Relaxed structures: P63/mmc Nb2AlC(0001) on I-42m Cu2ZnGeSe4(101)

8 cells of Nb2AlC(0001) on 2 of Cu2ZnGeSe4(101), with [1-100] along [010]; the film is strained by +3.7% and +0.5% in the plane and −1.8% along its normal. The learned potential PET-MAD placed the film on the substrate, for up to three pairs of terminations. DFT then relaxed up to 6 Å on each side of the interface, with the rest of the substrate held and the rest of the film rigid, and the same atoms of each slab alone.

The strained slab of P63/mmc Nb2AlC(0001) alone (16 Al, 16 C and 32 Nb atoms), relaxed in r2SCAN+rVV10:
64
Lattice="5.5615 0 0 0 12.4476 0 0 0 25.6" pbc="T T F"
Nb 0.314 1.362 7.076
Nb 3.095 2.918 7.076
Nb 0.314 4.474 7.076
Nb 3.095 6.03 7.076
Nb 0.314 7.585 7.076
Nb 3.095 9.142 7.076
Nb 0.314 10.697 7.076
Nb 3.095 12.254 7.076
C 2.16 1.362 8.208
C 4.941 2.918 8.207
C 2.16 4.474 8.208
C 4.941 6.03 8.208
C 2.16 7.586 8.207
C 4.941 9.142 8.208
C 2.16 10.698 8.207
C 4.941 12.254 8.207
Nb 4.011 1.362 9.447
Nb 1.231 2.918 9.447
Nb 4.011 4.474 9.447
Nb 1.23 6.03 9.447
Nb 4.011 7.586 9.447
Nb 1.23 9.142 9.447
Nb 4.011 10.698 9.447
Nb 1.23 12.253 9.447
Al 0.274 1.362 11.677
Al 3.055 2.918 11.677
Al 0.274 4.474 11.677
Al 3.055 6.03 11.677
Al 0.274 7.586 11.677
Al 3.055 9.142 11.677
Al 0.274 10.698 11.677
Al 3.055 12.254 11.677
Nb 3.995 1.36 13.875
Nb 1.214 2.916 13.875
Nb 3.995 4.472 13.875
Nb 1.214 6.028 13.875
Nb 3.995 7.584 13.875
Nb 1.214 9.14 13.875
Nb 3.995 10.695 13.875
Nb 1.214 12.252 13.875
C 2.144 1.359 15.093
C 4.925 2.915 15.093
C 2.144 4.471 15.093
C 4.925 6.027 15.093
C 2.144 7.583 15.093
C 4.925 9.139 15.093
C 2.144 10.695 15.093
C 4.925 12.251 15.093
Nb 0.294 1.358 16.306
Nb 3.075 2.914 16.306
Nb 0.294 4.47 16.306
Nb 3.075 6.026 16.306
Nb 0.294 7.582 16.306
Nb 3.075 9.137 16.306
Nb 0.294 10.693 16.306
Nb 3.075 12.249 16.306
Al 4.028 1.361 18.484
Al 1.247 2.917 18.484
Al 4.028 4.473 18.484
Al 1.247 6.029 18.484
Al 4.028 7.584 18.484
Al 1.247 9.14 18.484
Al 4.028 10.696 18.484
Al 1.247 12.252 18.484

The interface (16 Al, 16 C, 20 Cu, 10 Ge, 32 Nb, 40 Se and 10 Zn atoms), relaxed in r2SCAN+rVV10:
144
Lattice="5.5615 0 0 0 12.4476 0 0 0 50.4" pbc="T T F"
Se 1.168 5.478 6.872
Se 3.949 11.702 6.872
Se 4.241 3.115 7.877
Se 1.46 9.339 7.877
Ge 3.187 1.028 7.991
Ge 0.407 7.252 7.991
Cu 2.768 4.892 8.595
Cu 5.549 11.116 8.595
Se 1.307 0.586 9.323
Se 4.087 6.81 9.323
Zn 5.557 2.623 9.9
Zn 2.777 8.846 9.9
Se 1.454 4.463 10.562
Se 4.235 10.687 10.562
Cu 2.766 0.043 11.159
Cu 5.547 6.267 11.159
Se 4.156 1.877 11.824
Se 1.376 8.101 11.824
Ge 2.781 3.751 12.422
Ge 0 9.975 12.422
Se 4.144 5.648 12.999
Se 1.363 11.871 12.999
Cu 0 1.26 13.666
Cu 2.781 7.484 13.666
Se 1.417 3.072 14.285
Se 4.198 9.296 14.285
Zn 0 4.993 14.91
Zn 2.781 11.217 14.91
Se 4.198 0.69 15.535
Se 1.417 6.914 15.535
Cu 2.781 2.502 16.154
Cu 0 8.726 16.154
Se 4.144 4.339 16.821
Se 1.363 10.562 16.821
Ge 0 0.012 17.398
Ge 2.781 6.236 17.398
Se 1.363 1.909 17.975
Se 4.144 8.132 17.975
Cu 0 3.745 18.642
Cu 2.781 9.969 18.642
Se 1.417 5.557 19.261
Se 4.198 11.781 19.261
Zn 2.781 1.254 19.886
Zn 0 7.478 19.886
Se 4.198 3.175 20.511
Se 1.417 9.399 20.511
Cu 2.781 4.987 21.13
Cu 0 11.211 21.13
Se 1.363 0.6 21.797
Se 4.144 6.824 21.797
Ge 0 2.497 22.373
Ge 2.781 8.72 22.373
Se 1.363 4.393 22.95
Se 4.144 10.617 22.95
Cu 2.781 0.006 23.617
Cu 0 6.23 23.617
Se 4.198 1.818 24.236
Se 1.417 8.042 24.236
Zn 2.781 3.739 24.861
Zn 0 9.963 24.861
Se 4.198 5.66 25.486
Se 1.417 11.884 25.486
Cu 2.99 7.609 25.975
Cu 0.067 1.305 26.11
Se 1.301 3.237 26.781
Se 4.291 9.398 26.768
Ge 5.417 5.104 27.533
Ge 2.586 10.973 27.477
Se 1.377 7.051 27.65
Se 3.829 0.629 27.734
Cu 0.247 8.979 28.593
Cu 2.165 2.07 28.684
Cu 2.399 9.979 29.811
Cu 5.13 4.917 29.902
Zn 3.138 0.08 29.983
Zn 1.226 6.763 29.989
Se 3.872 8.011 30.085
Se 0.189 1.98 30.22
Se 2.977 3.821 30.194
Se 0.249 11.112 30.151
Nb 4.864 0.379 32.118
Nb 2.043 1.995 32.079
Nb 4.793 3.515 32.145
Nb 4.846 6.652 32.149
Nb 4.794 9.68 32.071
Nb 1.995 5.117 32.174
Nb 2.113 8.147 32.168
Nb 2.021 11.273 32.173
C 1.124 0.395 33.315
C 3.906 1.953 33.314
C 1.12 3.519 33.313
C 3.87 5.088 33.337
C 1.099 9.704 33.313
C 3.906 11.254 33.302
C 1.089 6.652 33.392
C 3.882 8.155 33.397
Nb 2.965 0.403 34.505
Nb 0.189 1.944 34.522
Nb 2.96 3.5 34.548
Nb 0.174 11.28 34.538
Nb 0.173 5.047 34.552
Nb 2.954 6.611 34.584
Nb 0.182 8.189 34.557
Nb 2.969 9.74 34.556
Al 4.786 0.394 36.764
Al 2.005 1.95 36.764
Al 4.786 3.506 36.764
Al 2.005 5.062 36.764
Al 4.786 6.618 36.764
Al 2.005 8.174 36.764
Al 4.786 9.729 36.764
Al 2.005 11.286 36.764
Nb 2.945 0.391 38.962
Nb 0.165 1.947 38.962
Nb 2.945 3.503 38.962
Nb 0.165 5.059 38.962
Nb 2.945 6.615 38.962
Nb 0.165 8.171 38.962
Nb 2.945 9.727 38.962
Nb 0.165 11.283 38.962
C 1.094 0.391 40.18
C 3.875 1.947 40.18
C 1.094 3.503 40.18
C 3.875 5.059 40.18
C 1.094 6.615 40.18
C 3.875 8.171 40.18
C 1.094 9.727 40.18
C 3.875 11.283 40.18
Nb 4.806 0.389 41.394
Nb 2.025 1.945 41.394
Nb 4.806 3.501 41.394
Nb 2.025 5.057 41.394
Nb 4.806 6.613 41.394
Nb 2.025 8.169 41.394
Nb 4.806 9.725 41.394
Nb 2.025 11.281 41.394
Al 2.978 0.392 43.571
Al 0.197 1.948 43.571
Al 2.978 3.504 43.571
Al 0.197 5.06 43.571
Al 2.978 6.616 43.571
Al 0.197 8.172 43.571
Al 2.978 9.728 43.571
Al 0.197 11.284 43.571
